Relaxed surfaces of Bi2Zr5O13 (P21/c)

Miller indices refer to the conventional cell with roughly a = 5.2 Å, b = 38.5 Å, c = 5.3 Å, beta = 98.3°. A slab's termination, or an adsorbate's site, needn't be the most stable one. Unless it was free, the lattice is the bulk crystal's, which may come from another functional.

A (010) slab (8 Bi, 52 O and 20 Zr atoms), relaxed in r2SCAN:
80
Lattice="5.1532 0 0 -0.7685 5.2833 0 0 0 52.0652" pbc="T T F"
O 4.312 0.888 7.652
Bi 3.055 4.216 8.308
Bi 1.056 1.158 8.569
O -0.144 4.312 9.13
O 2.833 0.018 9.937
O 2.461 2.749 9.969
O 0.112 1.73 10.347
Zr 0.904 3.713 10.993
Zr 3.462 1.508 11.366
O 4.276 3.472 11.999
O 1.55 5.163 12.436
O 1.928 2.532 12.547
O 4.641 0.834 12.953
Zr 3.135 4.176 13.573
Zr 1.24 1.106 14.009
O -0.279 4.443 14.642
O 2.813 0.114 15.134
O 2.437 2.76 15.059
O 0.107 1.808 15.555
Zr 0.884 3.751 16.192
Zr 3.501 1.532 16.611
O 4.278 3.474 17.247
O 1.947 2.525 17.749
O 1.571 5.17 17.664
O 4.665 0.839 18.163
Zr 3.146 4.177 18.793
Zr 1.25 1.107 19.233
O -0.256 4.443 19.851
O 2.468 2.749 20.263
O 2.832 0.126 20.351
O 0.12 1.796 20.826
Zr 0.939 3.772 21.424
Zr 3.485 1.551 21.832
O 4.319 3.546 22.494
O 1.962 2.543 22.846
O 1.655 5.194 22.849
O 4.542 0.969 23.718
Bi 3.188 4.135 24.131
Bi 1.241 1.151 24.693
O 0.058 4.414 25.305
O 0.442 1.772 26.76
Bi 0.857 3.793 27.373
Bi 3.572 1.493 27.935
O 4.158 3.611 28.347
O 2.039 2.552 29.216
O 1.578 5.185 29.219
O 4.703 0.905 29.571
Zr 3.101 4.193 30.233
Zr 1.323 1.131 30.641
O -0.264 4.438 31.239
O 2.448 2.768 31.714
O 2.853 0.107 31.803
O 0.128 1.802 32.214
Zr 0.866 3.749 32.832
Zr 3.53 1.535 33.273
O 4.281 3.481 33.903
O 1.563 5.166 34.316
O 1.956 2.529 34.401
O 4.662 0.832 34.818
Zr 3.117 4.174 35.454
Zr 1.268 1.109 35.873
O -0.277 4.45 36.51
O 2.429 2.756 36.931
O 2.822 0.118 37.006
O 0.105 1.802 37.424
Zr 0.856 3.748 38.056
Zr 3.52 1.535 38.492
O 4.257 3.476 39.113
O 1.544 5.174 39.518
O 1.934 2.522 39.629
O 4.66 0.831 40.066
Zr 3.078 4.15 40.7
Zr 1.289 1.071 41.072
O -0.273 4.372 41.718
O 2.845 0.108 42.096
O 2.449 2.659 42.128
O 0.24 1.671 42.935
Bi 0.671 3.8 43.496
Bi 3.439 1.574 43.757
O 3.928 3.529 44.413

A (011) slab (16 Bi, 104 O and 40 Zr atoms), relaxed in r2SCAN with the first 68 atoms held:
160
Lattice="5.1532 0 0 -0.7685 38.8817 0 0 0 27.0437" pbc="T T F"
Zr 2.092 4.411 11.343
Bi 4.343 7.142 11.335
O 2.301 34.325 11.323
O 1.21 8.343 11.451
O 3.237 14.913 11.535
O 0.277 0.232 11.616
O 0.61 26.198 11.567
O 2.731 12.326 11.683
O -0.107 17.999 11.846
O 2.807 31.794 11.878
Zr 1.653 19.082 11.976
Zr 3.904 21.736 12.04
Zr 1.268 38.107 12.033
Zr 4.299 1.859 12.101
O 0.896 2.945 12.222
O -0.504 33.896 12.343
O 0.489 20.713 12.45
O 2.808 6.016 12.557
O -0.066 12.811 12.628
Zr 1.708 13.901 12.708
O 2.73 25.481 12.734
Zr 1.284 32.932 12.722
Zr 3.914 16.563 12.751
Zr 3.519 35.567 12.809
O 2.321 22.977 12.86
O 0.105 36.664 12.929
O 3.216 3.571 13.111
O 2.723 0.878 13.238
O 0.511 15.55 13.159
O 4.327 28.02 13.173
Bi 3.959 11.269 13.435
O 4.927 7.021 13.489
Bi 1.627 8.01 13.537
O 2.814 20.349 13.462
Bi 3.526 30.154 13.507
O 2.339 17.815 13.582
Bi 1.194 26.895 13.608
O 0.226 31.143 13.555
O 2.43 37.286 13.805
O 0.826 10.144 13.871
O 4.642 22.614 13.884
O 1.937 34.593 13.933
O 5.049 1.5 14.115
Zr 1.634 2.597 14.234
O 2.832 15.186 14.184
Zr 3.869 5.231 14.321
O 2.423 12.683 14.309
Zr 1.239 21.601 14.293
Zr 3.446 24.263 14.336
O 0.066 25.353 14.415
O 2.346 32.148 14.486
O 4.664 17.451 14.593
O 0.504 4.268 14.701
O 4.258 35.219 14.822
Zr 0.855 36.305 14.942
Zr 3.885 0.057 15.011
Zr 1.25 16.427 15.004
Zr 3.501 19.082 15.068
O 2.346 6.37 15.166
O 0.107 20.165 15.198
O 2.423 25.838 15.361
O -0.277 37.931 15.428
O 4.543 11.966 15.477
O 1.917 23.25 15.508
O 3.943 29.821 15.592
O 2.852 3.839 15.721
Bi 0.81 31.022 15.709
Zr 3.061 33.752 15.701
O 3.466 23.842 7.532
O 0.13 5.684 7.868
O 3.427 2.912 7.973
Bi 1.864 6.764 8.005
Bi 2.493 25.528 8.089
O 3.362 19.34 8.394
O 0.597 21.806 8.45
O 0.656 0.592 8.689
O 2.847 36.797 8.678
O 0.944 8.444 8.77
Zr 4.476 4.273 9.022
Zr 2.189 1.832 9.11
O 3.155 14.145 9.095
Zr 4.644 23.274 9.1
O 0.887 24.747 9.126
O 2.843 32.324 9.115
O 0.37 16.722 9.195
Zr 2.176 20.717 9.169
O -0.014 34.555 9.44
O 1.032 3.349 9.584
O 2.852 5.599 9.647
Zr 3.934 38.129 9.719
Zr 4.416 18.275 9.78
Zr 1.638 35.648 9.801
Zr 1.973 15.568 9.862
O 0.869 19.502 10.011
O 3.309 25.185 9.975
Bi 1.46 10.064 10.097
O 4.884 11.19 10.077
O 2.941 22.453 10.157
Bi 1.87 30.661 10.155
O 0.439 37.132 10.289
Zr 4.044 33.176 10.39
O 3.106 0.528 10.468
O 3.468 3.086 10.578
Zr 4.186 13.148 10.552
O 0.287 29.056 10.553
O 0.776 14.262 10.705
O 2.763 17.326 10.814
O 0.198 5.39 10.908
O 3.22 20.043 10.938
O 0.429 31.971 10.87
O 0.071 23.19 11.142
Bi 4.183 27.501 11.096
Zr 1.768 24.404 11.245
O 2.813 36.853 11.282
O 2.34 1.31 15.762
Zr 3.386 13.76 15.798
Bi 0.971 10.663 15.947
O -0.071 14.973 15.901
O 1.933 18.121 16.106
O -0.198 32.773 16.135
O 4.725 6.192 16.174
O 2.39 20.838 16.23
O 4.378 23.901 16.339
O 4.867 9.108 16.491
Zr 0.967 25.015 16.492
O 1.685 35.078 16.465
O 2.047 37.636 16.576
Zr 1.109 4.987 16.654
O 4.714 1.032 16.754
Bi 3.283 7.503 16.888
O 2.212 15.711 16.886
Bi 3.693 28.1 16.946
O 4.284 18.662 17.033
O 0.269 26.974 16.967
O 1.844 12.979 17.069
Zr 3.515 2.516 17.242
Zr 3.18 22.595 17.182
Zr 1.22 0.035 17.325
Zr 0.737 19.889 17.264
O 2.302 32.565 17.396
O 4.121 34.815 17.46
O 0.014 3.609 17.604
O -0.37 21.442 17.849
O 2.311 5.839 17.929
O 4.266 13.417 17.918
Zr 0.51 14.889 17.943
Zr 2.978 17.447 17.875
O 1.998 24.019 17.949
Zr 2.964 36.332 17.933
Zr 0.677 33.891 18.022
O 4.21 29.72 18.273
O 2.307 1.366 18.366
O -0.656 37.571 18.354
O 4.556 16.358 18.593
O 1.791 18.824 18.65
Bi 2.66 12.636 18.955
Bi 3.289 31.399 19.038
O 1.726 35.251 19.071
O -0.13 32.48 19.175
O 1.687 14.322 19.511

A (011) slab (24 Bi, 156 O and 60 Zr atoms), relaxed in r2SCAN with the first 66 atoms held:
240
Lattice="5.1532 0 0 -0.7685 38.8817 0 0 0 32.278" pbc="T T F"
O 1.937 34.593 13.933
O 5.049 1.5 14.115
Zr 1.634 2.597 14.234
O 2.832 15.186 14.184
Zr 3.869 5.231 14.321
O 2.423 12.683 14.309
Zr 1.239 21.601 14.293
Zr 3.446 24.263 14.336
O 0.066 25.353 14.415
O 2.346 32.148 14.486
O 4.664 17.451 14.593
O 0.504 4.268 14.701
O 4.258 35.219 14.822
Zr 0.855 36.305 14.942
Zr 3.885 0.057 15.011
Zr 1.25 16.427 15.004
Zr 3.501 19.082 15.068
O 2.346 6.37 15.166
O 0.107 20.165 15.198
O 2.423 25.838 15.361
O -0.277 37.931 15.428
O 4.543 11.966 15.477
O 1.917 23.25 15.508
O 3.943 29.821 15.592
O 2.852 3.839 15.721
Bi 0.81 31.022 15.709
Zr 3.061 33.752 15.701
O 2.332 1.318 15.84
Bi 1.243 11.026 15.789
Zr 3.485 13.913 15.797
O 0.119 14.944 15.903
O 2.437 20.79 16.072
O -0.318 32.724 16.071
O 4.703 6.158 16.207
O 1.947 18.091 16.206
O 4.265 23.938 16.375
O 2.053 37.564 16.437
Zr 0.9 24.968 16.481
Bi 3.142 27.856 16.489
Zr 1.323 5.129 16.577
Bi 3.575 7.86 16.569
O 1.532 35.043 16.557
O 0.442 9.061 16.686
O 2.468 15.631 16.77
O -0.158 26.916 16.801
O 4.662 0.95 16.85
O 1.962 13.044 16.917
O 4.278 18.717 17.08
O 2.038 32.511 17.112
Zr 0.884 19.8 17.21
Zr 3.53 2.577 17.336
Zr 3.135 22.454 17.274
Zr 0.5 38.824 17.267
O 0.127 3.663 17.456
O 3.881 34.614 17.577
O -0.28 21.43 17.685
O 2.039 6.734 17.792
O 4.318 13.529 17.863
Zr 0.939 14.619 17.942
Zr 3.146 17.281 17.985
O 1.961 26.199 17.969
Zr 0.515 33.65 17.957
Zr 2.751 36.285 18.044
O 1.553 23.695 18.094
O -0.664 37.382 18.163
O 2.448 4.289 18.345
O 3.543 23.859 7.497
O -0.028 5.613 7.8
O 3.263 2.877 8.003
Bi 1.66 6.752 7.964
Bi 2.567 25.531 8.092
O 3.383 19.321 8.407
O 0.664 21.773 8.382
O 0.648 0.553 8.605
O 2.898 36.812 8.685
O 0.684 8.319 8.906
Zr 4.294 4.266 9.014
Zr -0.443 23.232 9.046
O 2.954 32.558 9.019
O 3.053 14.185 9.125
O 0.373 16.724 9.133
O 0.953 24.715 9.098
Zr 2.066 1.834 9.184
Zr 2.196 20.684 9.182
O 0.134 34.557 9.393
O 0.812 3.309 9.639
O 2.664 5.619 9.561
Zr 3.955 38.175 9.716
Zr 4.435 18.255 9.792
Zr 1.712 35.701 9.821
Zr 1.867 15.579 9.921
Bi 1.932 30.819 9.887
Bi 1.313 10.109 10.017
O 4.752 11.249 9.993
O 0.874 19.5 10.048
O 3.38 25.157 9.97
O 3.012 22.418 10.113
O 0.442 37.143 10.328
Zr 4.152 33.267 10.364
O 3.132 0.555 10.46
Zr 4.053 13.143 10.541
O 1.201 28.725 10.538
O 3.277 3.158 10.628
O 0.623 14.272 10.739
O 0.042 5.485 10.807
O 2.802 17.281 10.814
Bi -0.501 27.582 10.762
O 0.429 31.909 10.84
O 3.25 20.003 10.968
O 0.175 23.071 11.073
Bi 4.2 7.233 11.198
Zr 1.863 24.317 11.193
Zr 1.844 4.507 11.346
O 2.477 34.356 11.283
O 2.825 36.907 11.328
O 0.377 0.422 11.494
O 0.903 8.663 11.548
O 2.528 12.227 11.581
O 3.067 14.859 11.641
O 0.624 25.999 11.586
O 2.848 31.657 11.69
O -0.007 17.847 11.812
Zr 1.688 19.05 12.018
Zr 3.987 21.712 12.031
Zr 4.263 1.917 12.082
Zr 1.261 38.128 12.062
O 0.757 3.097 12.309
O 2.645 6.076 12.41
O -0.341 33.971 12.356
O 0.496 20.619 12.52
O -0.197 12.757 12.625
Zr 1.607 13.811 12.74
Zr 3.915 16.495 12.748
O 2.761 25.42 12.748
Zr 1.346 32.845 12.695
O 2.403 22.936 12.773
O 4.417 28.188 12.768
Zr 3.537 35.567 12.843
O 0.07 36.757 12.976
O 3.15 3.629 13.146
O 2.725 0.926 13.184
O 0.468 15.479 13.213
O 4.833 7.009 13.362
Bi 3.865 11.224 13.409
Bi 3.537 30.109 13.444
Bi 1.495 8.067 13.541
O 2.358 17.771 13.548
O 2.832 20.342 13.498
Bi 1.265 26.813 13.51
O 0.196 31.219 13.577
O 4.688 22.631 13.846
O 2.415 37.314 13.839
O 0.723 10.108 13.937
O 3.662 28.774 18.341
O 1.97 1.568 18.439
O -0.304 16.251 18.432
O 4.189 7.663 18.701
O 2.027 21.111 18.73
Bi 2.89 30.815 18.737
Bi 0.847 8.772 18.834
Bi 3.12 12.068 18.768
O 1.553 18.539 18.78
Bi 0.52 27.658 18.868
O -0.448 31.873 18.916
O 3.916 23.403 19.064
O 1.234 35.252 19.132
O 1.66 37.956 19.094
O 4.314 2.124 19.302
Zr 0.848 3.315 19.435
O -0.033 10.694 19.51
O 1.624 13.462 19.53
O 1.982 15.946 19.505
Zr 0.47 22.387 19.53
Zr 2.777 25.071 19.538
Zr 3.039 6.037 19.583
O 4.581 26.124 19.653
O 3.889 18.263 19.758
O 4.725 4.911 19.922
O 1.739 32.805 19.868
O 3.627 35.785 19.969
Zr 3.124 0.753 20.216
Zr 0.398 17.169 20.247
Zr 0.122 36.965 20.196
Zr 2.697 19.831 20.26
O 4.391 21.035 20.466
O 1.537 7.225 20.588
O 1.318 24.023 20.637
O 3.76 12.883 20.692
O 1.856 26.655 20.697
O 3.481 30.219 20.73
O 4.008 38.46 20.784
Zr 2.54 34.374 20.932
O 1.56 1.975 20.95
O 1.907 4.525 20.995
Zr 2.521 14.565 21.085
Bi 0.185 31.648 21.08
O 4.21 15.811 21.204
O 1.135 18.878 21.31
O 3.956 6.973 21.438
Bi 4.886 11.3 21.516
O 1.583 21.6 21.464
O 3.762 24.609 21.539
O 4.342 33.397 21.471
O 3.184 10.157 21.74
Zr 0.332 25.739 21.736
O 1.108 35.724 21.65
O 1.253 38.326 21.818
O 3.943 1.738 21.95
Zr 0.232 5.615 21.914
O 1.373 16.464 22.165
O 3.51 19.381 22.23
O 1.005 13.725 22.308
O -0.367 27.633 22.285
Bi 3.072 28.773 22.261
Bi 2.453 8.063 22.391
Zr 2.518 23.302 22.357
Zr 2.672 3.18 22.457
Zr -0.051 20.626 22.486
Zr 0.43 0.707 22.562
O 3.573 35.573 22.639
O 1.72 33.263 22.717
O 4.251 4.325 22.885
Zr 2.189 18.197 23.096
O 4.012 22.158 23.144
Zr 2.319 37.048 23.094
O 3.432 14.167 23.179
Zr 4.827 15.649 23.232
O 1.332 24.697 23.152
O 1.431 6.324 23.259
Zr 0.09 34.616 23.264
O 3.701 30.563 23.372
O 1.487 2.07 23.593
O 3.737 38.329 23.673
O 3.721 17.109 23.896
O 1.002 19.56 23.87
Bi 1.817 13.35 24.186
Bi 2.725 32.13 24.314
O 1.122 36.005 24.275
O 4.413 33.269 24.478
O 0.841 15.023 24.78

A (100) slab (24 Bi, 156 O and 60 Zr atoms), relaxed in r2SCAN with the first 104 atoms held:
240
Lattice="5.3389 0 0 0 38.5211 0 0 0 29.6672" pbc="T T F"
O 1.048 26.576 11.819
O 3.717 31.205 11.819
O 3.573 3.45 11.899
O 0.909 4.423 11.907
O 3.578 14.837 11.907
O 0.904 15.811 11.899
O 3.565 20.105 11.918
O 0.901 21.022 11.921
O 3.571 36.76 11.921
O 0.896 37.676 11.918
O 3.629 25.352 11.968
O 0.96 32.43 11.968
O 4.443 0.845 12.65
O 1.768 1.761 12.647
O 4.379 6.091 12.6
O 1.71 13.169 12.6
O 4.437 17.499 12.647
O 1.774 18.416 12.65
O 1.622 7.316 12.748
O 4.291 11.945 12.748
O 4.435 22.71 12.669
O 1.761 23.684 12.661
O 4.43 34.098 12.661
O 1.765 35.071 12.669
O 4.36 28.163 12.976
O 1.691 29.619 12.976
Bi 3.633 7.729 13.631
Bi 0.964 11.532 13.631
Zr 0.916 0.21 13.699
Zr 3.586 2.391 13.669
Zr 0.894 5.43 13.711
Zr 3.563 13.831 13.711
Zr 0.916 16.87 13.669
Zr 3.585 19.051 13.699
Zr 0.916 22.092 13.68
Bi 0.961 27.55 13.68
Bi 3.63 30.232 13.68
Zr 3.586 35.69 13.68
Zr 3.598 24.283 13.756
Zr 0.929 33.499 13.756
O 4.901 3.86 14.545
O 2.232 15.401 14.545
O 2.21 3.949 14.563
O 4.879 15.311 14.563
O 4.89 20.524 14.582
O 2.218 20.607 14.574
O 2.234 25.704 14.592
O 4.904 32.078 14.592
O 4.888 37.175 14.574
O 2.221 37.257 14.582
O 4.902 25.707 14.669
O 2.232 32.074 14.669
O 2.365 6.447 14.998
O 5.034 12.814 14.998
O 2.376 1.264 15.085
O 5.048 1.346 15.093
O 5.032 6.443 15.076
O 2.363 12.817 15.076
O 2.379 17.914 15.093
O 5.046 17.997 15.085
O 2.365 23.12 15.122
O 5.057 23.21 15.104
O 2.387 34.572 15.104
O 5.035 34.661 15.122
Zr 3.668 5.022 15.911
Zr 0.999 14.238 15.911
Zr 1.012 2.831 15.987
Bi 0.967 8.289 15.988
Bi 3.636 10.971 15.988
Zr 3.681 16.429 15.987
Zr 1.012 19.47 15.968
Zr 3.681 21.651 15.998
Zr 1.034 24.69 15.956
Bi 3.633 26.989 16.036
Bi 0.964 30.792 16.036
Zr 3.703 33.091 15.956
Zr 1.012 36.13 15.998
Zr 3.681 38.311 15.968
O 2.906 8.902 16.691
O 0.237 10.358 16.691
O 0.306 26.576 16.919
O 2.976 31.205 16.919
O 2.832 3.45 16.998
O 0.167 4.423 17.007
O 2.836 14.837 17.007
O 0.162 15.811 16.998
O 2.824 20.105 17.017
O 0.16 21.022 17.02
O 2.829 36.76 17.02
O 0.154 37.676 17.017
O 2.887 25.352 17.068
O 0.218 32.43 17.068
O 3.701 0.845 17.749
O 1.026 1.761 17.746
O 3.637 6.091 17.699
O 0.968 13.169 17.699
O 3.696 17.499 17.746
O 1.032 18.416 17.749
O 0.88 7.316 17.848
O 3.549 11.945 17.848
O 3.693 22.71 17.769
O 1.019 23.684 17.76
O 3.689 34.098 17.76
O 1.024 35.071 17.769
O 2.406 6.439 7.199
O 5.076 12.822 7.199
O 5.172 5.382 7.482
O 2.502 13.879 7.482
O 0.095 0.897 7.628
O 2.764 1.554 7.604
O 0.094 17.706 7.604
O 2.764 18.364 7.628
O 2.818 23.549 7.649
O 0.148 34.233 7.649
O 0.148 23.01 7.653
O 2.818 34.771 7.653
Bi 4.204 7.11 7.939
Bi 1.534 12.151 7.939
Bi 1.628 27.398 8.368
Bi 4.298 30.383 8.368
Zr 4.353 2.179 8.641
Zr 1.559 5.32 8.617
Zr 4.228 13.94 8.617
Zr 1.683 17.081 8.641
Zr 1.699 0.304 8.659
Zr 4.369 18.957 8.659
Zr 1.703 22.333 8.726
Zr 4.37 24.19 8.714
Zr 1.7 33.591 8.714
Zr 4.373 35.449 8.726
O 0.248 28.802 9.246
O 2.918 28.98 9.246
O 0.277 25.893 9.338
O 2.946 31.889 9.338
O 2.947 3.884 9.423
O 0.277 15.376 9.423
O 0.327 20.599 9.421
O 2.89 25.95 9.422
O 0.22 31.832 9.422
O 2.996 37.183 9.421
O 0.286 3.718 9.523
O 2.955 15.543 9.523
O 2.996 20.71 9.458
O 0.326 37.071 9.458
O 3.148 6.455 9.792
O 0.479 12.805 9.792
O 0.453 6.403 9.912
O 3.122 12.857 9.912
O 3.164 1.213 10.09
O 0.508 1.261 10.097
O 0.494 18.048 10.09
O 3.178 17.999 10.097
O 3.152 23.232 10.148
O 0.482 34.55 10.148
O 0.493 23.332 10.153
O 3.162 34.449 10.153
Zr 4.407 5.02 10.773
Zr 1.737 14.241 10.773
Zr 1.759 2.845 10.919
Bi 1.703 8.295 10.859
Bi 4.372 10.966 10.859
Zr 4.428 16.416 10.919
Zr 1.789 19.529 10.873
Zr 4.439 21.643 10.91
Bi 4.343 27.176 10.866
Bi 1.674 30.605 10.866
Zr 1.77 36.138 10.91
Zr 4.458 38.253 10.873
Zr 1.811 24.824 10.987
Zr 4.481 32.957 10.987
O 3.601 8.947 11.609
O 0.932 10.313 11.609
O 3.665 28.208 18.058
O 0.996 29.574 18.058
Zr 0.117 5.564 18.681
Zr 2.786 13.697 18.681
Zr 0.169 22.106 18.749
Zr 2.838 35.676 18.749
Zr 0.139 0.268 18.794
Zr 2.827 2.383 18.757
Bi 2.923 7.916 18.802
Bi 0.254 11.345 18.802
Zr 0.158 16.878 18.757
Zr 2.808 18.992 18.794
Bi 0.225 27.555 18.808
Bi 2.895 30.226 18.808
Zr 2.86 24.28 18.894
Zr 0.19 33.501 18.894
O 4.115 3.971 19.519
O 1.435 4.072 19.514
O 4.104 15.189 19.514
O 1.445 15.289 19.519
O 1.42 20.522 19.57
O 4.103 20.473 19.577
O 1.433 37.308 19.577
O 4.089 37.26 19.57
O 1.475 25.664 19.756
O 4.144 32.118 19.756
O 4.118 25.716 19.875
O 1.449 32.066 19.875
O 1.642 22.978 20.145
O 4.311 34.803 20.145
O 1.601 1.338 20.246
O 4.271 1.45 20.209
O 4.377 6.689 20.246
O 1.707 12.571 20.246
O 1.602 17.811 20.209
O 4.27 17.922 20.246
O 4.32 23.145 20.244
O 1.65 34.637 20.244
O 1.651 6.632 20.329
O 4.321 12.628 20.329
O 1.679 9.541 20.421
O 4.349 9.72 20.421
Zr 0.224 3.072 20.941
Zr 2.894 16.188 20.941
Zr 2.897 4.93 20.953
Zr 0.227 14.331 20.953
Zr 0.229 19.564 21.009
Zr 2.914 21.44 21.026
Zr 0.244 36.342 21.026
Zr 2.898 38.217 21.009
Zr 0.369 24.581 21.05
Zr 3.038 33.201 21.05
Bi 0.299 8.138 21.3
Bi 2.969 11.123 21.3
Bi 3.063 26.37 21.729
Bi 0.394 31.411 21.729
O 1.779 3.75 22.014
O 4.449 4.288 22.018
O 1.779 14.973 22.018
O 4.449 15.511 22.014
O 1.833 20.158 22.04
O 4.502 37.624 22.04
O 4.503 20.815 22.064
O 1.833 36.967 22.064
O 2.095 24.643 22.185
O 4.764 33.139 22.185
O 4.86 25.699 22.468
O 2.191 32.082 22.468

A (13-1) slab (24 Bi, 156 O and 60 Zr atoms), relaxed in r2SCAN with the first 124 atoms held:
240
Lattice="6.8658 0 0 -3.0073 40.3162 0 0 0 29.3169" pbc="T T F"
O 2.479 27.421 11.784
O 2.472 37.171 11.762
Zr -2.862 38.69 11.822
O -0.119 4.978 11.924
O 3.247 1.709 11.989
O 4.267 34.769 11.978
Zr 1.859 6.056 12.069
O -1.101 25.068 12.145
O 5.005 8.424 12.175
Zr 0.413 26.602 12.193
Zr 0.43 38.121 12.172
Zr 1.926 18.386 12.295
O 1.967 39.649 12.258
O 0.618 22.695 12.412
O -1.175 16.205 12.467
O 3.963 19.423 12.476
Zr 3.787 26.04 12.634
O -1.539 37.331 12.634
O -1.528 27.506 12.714
O 3.717 30.068 12.739
O 0.259 34.174 12.698
Zr 5.233 6.272 12.751
O 0.308 7.312 12.83
O 3.716 11.418 12.789
O 2.096 13.98 12.814
Zr 2.2 35.214 12.777
O 2.107 4.156 12.894
Zr 3.646 15.447 12.894
O -0.05 18.791 13.116
O 3.47 22.063 13.052
O 1.743 25.281 13.061
Zr -1.359 23.1 13.233
O 5.467 1.838 13.27
Zr 0.155 14.884 13.335
Zr 0.137 3.365 13.356
O 1.669 16.419 13.383
O 2.428 33.063 13.353
Zr -1.292 35.43 13.459
O -2.679 39.778 13.539
O 3.167 6.717 13.55
O 0.686 36.509 13.603
Zr 3.43 2.796 13.706
O 4.954 14.065 13.744
O 4.962 4.315 13.766
Zr 1.934 23.373 13.842
Bi 1.895 11.718 13.896
O 0.64 28.054 13.882
O -1.176 21.234 14.038
O 3.975 24.389 14.04
Bi 0.425 32.402 14.094
O 1.453 1.998 14.156
O 3.53 35.816 14.239
O 0.187 39.141 14.18
O 1.928 9.442 14.253
Bi 3.751 31.746 14.318
Zr 2.194 40.194 14.341
O 2.168 18.918 14.391
Bi 5.221 12.133 14.45
Zr 3.698 20.438 14.465
O -1.585 33.608 14.542
O 3.894 16.551 14.647
O 3.494 26.933 14.556
O -0.035 23.765 14.67
O 5.443 6.708 14.774
O 0.365 13.383 14.761
Zr 0.16 19.879 14.852
O 1.691 21.398 14.925
Bi -1.362 28.183 14.867
Zr 1.664 0.122 14.976
Bi 0.107 8.571 14.999
O 3.672 1.175 15.137
O 0.328 4.5 15.078
O 1.93 30.874 15.063
Bi 3.433 7.915 15.223
O 2.405 38.318 15.161
O -0.117 15.927 15.277
O 5.034 19.082 15.279
O 3.218 12.262 15.435
Bi 1.964 28.598 15.421
Zr 1.924 16.943 15.474
O -1.095 26.251 15.573
O -1.103 36.001 15.551
Zr 0.429 37.52 15.611
O 3.172 3.808 15.713
O 6.538 0.539 15.778
O 0.692 33.599 15.767
Zr 5.15 4.886 15.858
O 2.19 23.897 15.934
O 1.431 7.253 15.963
Zr 3.704 25.432 15.982
Zr 3.721 36.951 15.96
O -1.608 38.479 16.047
Zr 5.217 17.216 16.084
O 3.909 21.525 16.201
O 2.116 15.035 16.256
O 0.388 18.253 16.265
Zr 0.212 24.869 16.423
O 1.752 36.161 16.423
Zr 1.659 5.102 16.54
O 1.763 26.336 16.503
O 0.143 28.898 16.528
O 3.55 33.004 16.487
O 3.599 6.142 16.619
O 0.141 10.248 16.577
O 5.387 12.81 16.603
Zr -1.375 34.044 16.566
O 5.398 2.985 16.683
Zr 0.072 14.277 16.683
O -0.104 20.893 16.841
O 5.034 24.111 16.85
O 3.241 17.621 16.905
Zr 1.932 21.93 17.022
O 1.892 0.667 17.059
Zr 3.428 2.195 17.145
Zr 3.446 13.714 17.124
O -1.147 31.893 17.142
O 4.96 15.249 17.172
Zr 1.999 34.26 17.248
O -0.408 5.547 17.339
O 0.612 38.608 17.328
O 3.977 35.339 17.392
Zr 6.721 1.626 17.494
O 1.379 12.895 17.533
O 1.387 3.145 17.555
O 0.513 7.354 7.725
O 3.526 5.679 8.167
Zr 5.533 6.942 8.457
O 3.883 8.18 8.521
O 2.106 16.243 8.622
O 4.105 24.483 8.722
Zr 2.197 7.125 8.794
O 5.524 15.151 8.785
O 5.814 4.956 8.894
O 0.456 12.515 9.188
O 0.172 23.038 9.336
O 2.03 2.881 9.433
Zr 3.889 16.078 9.544
Zr 0.276 16.248 9.453
Zr 3.678 4.324 9.634
Zr 2.301 24.204 9.649
O 5.334 17.525 9.663
O -0.838 34.406 9.682
O 3.84 0.597 9.783
O 1.71 5.358 10.019
Zr 0.234 3.899 10.077
Bi 5.537 12.69 10.135
O 2.508 22.237 10.069
Zr -1.25 24.383 10.07
O 5.132 2.993 10.194
O 6.235 7.396 10.198
O 0.648 25.387 10.213
O 4.271 29.12 10.154
Bi 4.206 33.544 10.315
O 5.401 10.454 10.376
Zr 2.057 1.013 10.527
O -2.99 40.29 10.478
O -1.228 20.207 10.639
Bi 0.529 33.177 10.569
Zr 0.364 21.576 10.718
O 2.098 7.78 10.755
Bi 1.793 13.15 10.763
O 0.219 28.11 10.834
O 1.959 34.692 10.805
O 3.758 14.644 10.895
O 0.732 14.98 10.864
O 0.64 17.741 10.868
Zr 5.252 1.154 11.101
O 3.48 24.675 11.124
Bi 2.439 29.376 11.128
O -0.836 39.227 11.146
Zr 3.797 21.082 11.195
O -1.607 22.625 11.166
O 3.934 5.53 11.261
Bi 0.076 8.981 11.326
Bi 3.651 9.771 11.272
O 1.828 20.198 11.289
O -1.398 32.158 11.315
O 0.412 2.335 11.422
O 3.461 17.163 11.475
Zr 5.507 18.128 11.622
Bi -1.185 29.595 11.578
O -0.137 12.789 11.955
O 3.996 27.527 17.362
Bi 5.043 10.722 17.739
Zr -1.649 22.189 17.695
O 0.397 23.153 17.842
O 3.447 37.981 17.895
O 5.256 8.158 18.001
O 2.03 20.118 18.028
Bi 0.208 30.545 18.045
Bi 3.782 31.335 17.991
Zr 0.062 19.234 18.122
O -0.075 34.786 18.056
O 4.695 1.089 18.171
Bi 1.42 10.94 18.189
O 0.378 15.641 18.192
O 5.466 17.691 18.151
Zr -1.393 39.162 18.215
O 3.219 22.576 18.449
O 0.1 25.672 18.422
O 1.899 5.625 18.512
O 3.64 12.206 18.483
O 3.126 25.336 18.453
Zr 3.495 18.74 18.599
Bi 2.066 27.167 18.554
O 1.761 32.536 18.562
Bi 3.33 7.14 18.748
O 5.086 20.109 18.678
O 6.849 0.026 18.839
Zr 1.802 39.303 18.79
O -1.542 29.862 18.941
Bi -0.348 6.772 19.002
O 3.21 14.929 19.104
O -2.376 32.92 19.119
O -1.273 37.323 19.123
O -0.413 11.196 19.163
Zr 5.108 15.934 19.247
O 1.351 18.079 19.248
Bi -1.679 27.626 19.182
Zr 3.624 36.418 19.24
O 2.149 34.958 19.298
O 0.018 39.719 19.534
O 4.697 5.91 19.635
Zr 1.558 16.112 19.668
O -1.475 22.791 19.654
Zr 0.181 35.992 19.683
Zr -0.031 24.239 19.773
Zr 3.582 24.068 19.864
O 1.828 37.435 19.884
O 3.686 17.278 19.981
O 3.403 27.801 20.129
O -1.956 35.36 20.423
O -1.666 25.165 20.532
Zr 1.661 33.192 20.523
O -0.246 15.833 20.595
O 1.753 24.073 20.694
O -0.025 32.136 20.796
Zr -1.675 33.374 20.859
O 0.333 34.637 21.15
O 3.346 32.962 21.592
